Relaxed structures: NbAu5

Biaxial strain was applied to NbAu5 in the (001) plane. Positive strain is tensile. The atoms and the rest of the lattice relaxed, so that the only stress is the imposed one.

NbAu5 (Cmmm), relaxed in PBEsol (our DFT code):
{"group": "Cmmm", "cell": {"a": 4.295, "b": 12.065, "c": 3.97}, "sites": [["Au", "2c", 0, 0.5, 0.5], ["Au", "4i", 0, 0.3366, 0], ["Au", "4j", 0, 0.1643, 0.5], ["Nb", "2a", 0, 0, 0]]}

NbAu5 (Cmmm), relaxed in MS0 (VASP):
{"group": "Cmmm", "cell": {"a": 4.296, "b": 12.08, "c": 3.923}, "sites": [["Au", "2c", 0, 0.5, 0.5], ["Au", "4i", 0, 0.3367, 0], ["Au", "4j", 0, 0.1647, 0.5], ["Nb", "2a", 0, 0, 0]]}

NbAu5 (Cmmm), relaxed in r2SCAN+SOC (our DFT code):
{"group": "Cmmm", "cell": {"a": 4.368, "b": 11.997, "c": 4.004}, "sites": [["Au", "2c", 0, 0.5, 0.5], ["Au", "4i", 0, 0.3366, 0], ["Au", "4j", 0, 0.1638, 0.5], ["Nb", "2a", 0, 0, 0]]}

NbAu5 (Cmmm), relaxed in HSE06 (our DFT code):
{"group": "Cmmm", "cell": {"a": 4.424, "b": 12.02, "c": 3.971}, "sites": [["Au", "2c", 0, 0.5, 0.5], ["Au", "4i", 0, 0.3364, 0], ["Au", "4j", 0, 0.1631, 0.5], ["Nb", "2a", 0, 0, 0]]}

NbAu5 (Cmmm), -1% biaxial strain in the (001) plane, relaxed in r2SCAN (our DFT code):
{"group": "Cmmm", "cell": {"a": 4.35, "b": 11.858, "c": 4.089}, "sites": [["Au", "2c", 0, 0.5, 0.5], ["Au", "4i", 0, 0.3365, 0], ["Au", "4j", 0, 0.1636, 0.5], ["Nb", "2a", 0, 0, 0]]}

NbAu5 (Cmmm), -1% biaxial strain in the (001) plane, relaxed in PBEsol (our DFT code):
{"group": "Cmmm", "cell": {"a": 4.252, "b": 11.943, "c": 4.036}, "sites": [["Au", "2c", 0, 0.5, 0.5], ["Au", "4i", 0, 0.3365, 0], ["Au", "4j", 0, 0.1642, 0.5], ["Nb", "2a", 0, 0, 0]]}

NbAu5 (Cmmm), -1% biaxial strain in the (001) plane, relaxed in MS0 (VASP):
{"group": "Cmmm", "cell": {"a": 4.253, "b": 11.959, "c": 3.987}, "sites": [["Au", "2c", 0, 0.5, 0.5], ["Au", "4i", 0, 0.3364, 0], ["Au", "4j", 0, 0.1645, 0.5], ["Nb", "2a", 0, 0, 0]]}

NbAu5 (Cmmm), -1% biaxial strain in the (001) plane, relaxed in r2SCAN+SOC (our DFT code):
{"group": "Cmmm", "cell": {"a": 4.325, "b": 11.874, "c": 4.07}, "sites": [["Au", "2c", 0, 0.5, 0.5], ["Au", "4i", 0, 0.3365, 0], ["Au", "4j", 0, 0.1637, 0.5], ["Nb", "2a", 0, 0, 0]]}

NbAu5 (Cmmm), -1% biaxial strain in the (001) plane, relaxed in HSE06 (our DFT code):
{"group": "Cmmm", "cell": {"a": 4.38, "b": 11.898, "c": 4.036}, "sites": [["Au", "2c", 0, 0.5, 0.5], ["Au", "4i", 0, 0.3364, 0], ["Au", "4j", 0, 0.1633, 0.5], ["Nb", "2a", 0, 0, 0]]}

NbAu5 (Cmmm), +1% biaxial strain in the (001) plane, relaxed in r2SCAN (our DFT code):
{"group": "Cmmm", "cell": {"a": 4.437, "b": 12.098, "c": 3.96}, "sites": [["Au", "2c", 0, 0.5, 0.5], ["Au", "4i", 0, 0.3367, 0], ["Au", "4j", 0, 0.1636, 0.5], ["Nb", "2a", 0, 0, 0]]}

NbAu5 (Cmmm), +1% biaxial strain in the (001) plane, relaxed in PBEsol (our DFT code):
{"group": "Cmmm", "cell": {"a": 4.338, "b": 12.185, "c": 3.908}, "sites": [["Au", "2c", 0, 0.5, 0.5], ["Au", "4i", 0, 0.3368, 0], ["Au", "4j", 0, 0.1644, 0.5], ["Nb", "2a", 0, 0, 0]]}

NbAu5 (Cmmm), +1% biaxial strain in the (001) plane, relaxed in MS0 (VASP):
{"group": "Cmmm", "cell": {"a": 4.339, "b": 12.201, "c": 3.864}, "sites": [["Au", "2c", 0, 0.5, 0.5], ["Au", "4i", 0, 0.337, 0], ["Au", "4j", 0, 0.165, 0.5], ["Nb", "2a", 0, 0, 0]]}

NbAu5 (Cmmm), +1% biaxial strain in the (001) plane, relaxed in r2SCAN+SOC (our DFT code):
{"group": "Cmmm", "cell": {"a": 4.412, "b": 12.114, "c": 3.941}, "sites": [["Au", "2c", 0, 0.5, 0.5], ["Au", "4i", 0, 0.3368, 0], ["Au", "4j", 0, 0.1638, 0.5], ["Nb", "2a", 0, 0, 0]]}

NbAu5 (Cmmm), +1% biaxial strain in the (001) plane, relaxed in HSE06 (our DFT code):
{"group": "Cmmm", "cell": {"a": 4.468, "b": 12.139, "c": 3.91}, "sites": [["Au", "2c", 0, 0.5, 0.5], ["Au", "4i", 0, 0.3364, 0], ["Au", "4j", 0, 0.163, 0.5], ["Nb", "2a", 0, 0, 0]]}

NbAu5 (Cmmm), +2% biaxial strain in the (001) plane, relaxed in r2SCAN (our DFT code):
{"group": "Cmmm", "cell": {"a": 4.481, "b": 12.217, "c": 3.899}, "sites": [["Au", "2c", 0, 0.5, 0.5], ["Au", "4i", 0, 0.3368, 0], ["Au", "4j", 0, 0.1637, 0.5], ["Nb", "2a", 0, 0, 0]]}

NbAu5 (Cmmm), +2% biaxial strain in the (001) plane, relaxed in PBEsol (our DFT code):
{"group": "Cmmm", "cell": {"a": 4.381, "b": 12.305, "c": 3.848}, "sites": [["Au", "2c", 0, 0.5, 0.5], ["Au", "4i", 0, 0.337, 0], ["Au", "4j", 0, 0.1646, 0.5], ["Nb", "2a", 0, 0, 0]]}

NbAu5 (Cmmm), +2% biaxial strain in the (001) plane, relaxed in MS0 (VASP):
{"group": "Cmmm", "cell": {"a": 4.382, "b": 12.322, "c": 3.806}, "sites": [["Au", "2c", 0, 0.5, 0.5], ["Au", "4i", 0, 0.3374, 0], ["Au", "4j", 0, 0.1653, 0.5], ["Nb", "2a", 0, 0, 0]]}

NbAu5 (Cmmm), +2% biaxial strain in the (001) plane, relaxed in r2SCAN+SOC (our DFT code):
{"group": "Cmmm", "cell": {"a": 4.456, "b": 12.234, "c": 3.88}, "sites": [["Au", "2c", 0, 0.5, 0.5], ["Au", "4i", 0, 0.3369, 0], ["Au", "4j", 0, 0.1639, 0.5], ["Nb", "2a", 0, 0, 0]]}

NbAu5 (Cmmm), +2% biaxial strain in the (001) plane, relaxed in HSE06 (our DFT code):
{"group": "Cmmm", "cell": {"a": 4.513, "b": 12.259, "c": 3.848}, "sites": [["Au", "2c", 0, 0.5, 0.5], ["Au", "4i", 0, 0.3362, 0], ["Au", "4j", 0, 0.1629, 0.5], ["Nb", "2a", 0, 0, 0]]}

NbAu5 (Cmmm), +2% biaxial strain in the (001) plane, other dimensions held, relaxed in r2SCAN (our DFT code):
{"group": "Cmmm", "cell": {"a": 4.481, "b": 12.217, "c": 4.024}, "sites": [["Au", "2c", 0, 0.5, 0.5], ["Au", "4i", 0, 0.3374, 0], ["Au", "4j", 0, 0.1625, 0.5], ["Nb", "2a", 0, 0, 0]]}

NbAu5 (Cmmm), +2% biaxial strain in the (001) plane, other dimensions held, relaxed in PBEsol (our DFT code):
{"group": "Cmmm", "cell": {"a": 4.381, "b": 12.305, "c": 3.97}, "sites": [["Au", "2c", 0, 0.5, 0.5], ["Au", "4i", 0, 0.3375, 0], ["Au", "4j", 0, 0.1636, 0.5], ["Nb", "2a", 0, 0, 0]]}

NbAu5 (Cmmm), +2% biaxial strain in the (001) plane, other dimensions held, relaxed in MS0 (VASP):
{"group": "Cmmm", "cell": {"a": 4.382, "b": 12.322, "c": 3.923}, "sites": [["Au", "2c", 0, 0.5, 0.5], ["Au", "4i", 0, 0.3377, 0], ["Au", "4j", 0, 0.1642, 0.5], ["Nb", "2a", 0, 0, 0]]}

NbAu5 (Cmmm), +2% biaxial strain in the (001) plane, other dimensions held, relaxed in r2SCAN+SOC (our DFT code):
{"group": "Cmmm", "cell": {"a": 4.456, "b": 12.234, "c": 4.004}, "sites": [["Au", "2c", 0, 0.5, 0.5], ["Au", "4i", 0, 0.3374, 0], ["Au", "4j", 0, 0.1628, 0.5], ["Nb", "2a", 0, 0, 0]]}

NbAu5 (Cmmm), +2% biaxial strain in the (001) plane, other dimensions held, relaxed in HSE06 (our DFT code):
{"group": "Cmmm", "cell": {"a": 4.513, "b": 12.259, "c": 3.972}, "sites": [["Au", "2c", 0, 0.5, 0.5], ["Au", "4i", 0, 0.3369, 0], ["Au", "4j", 0, 0.1619, 0.5], ["Nb", "2a", 0, 0, 0]]}
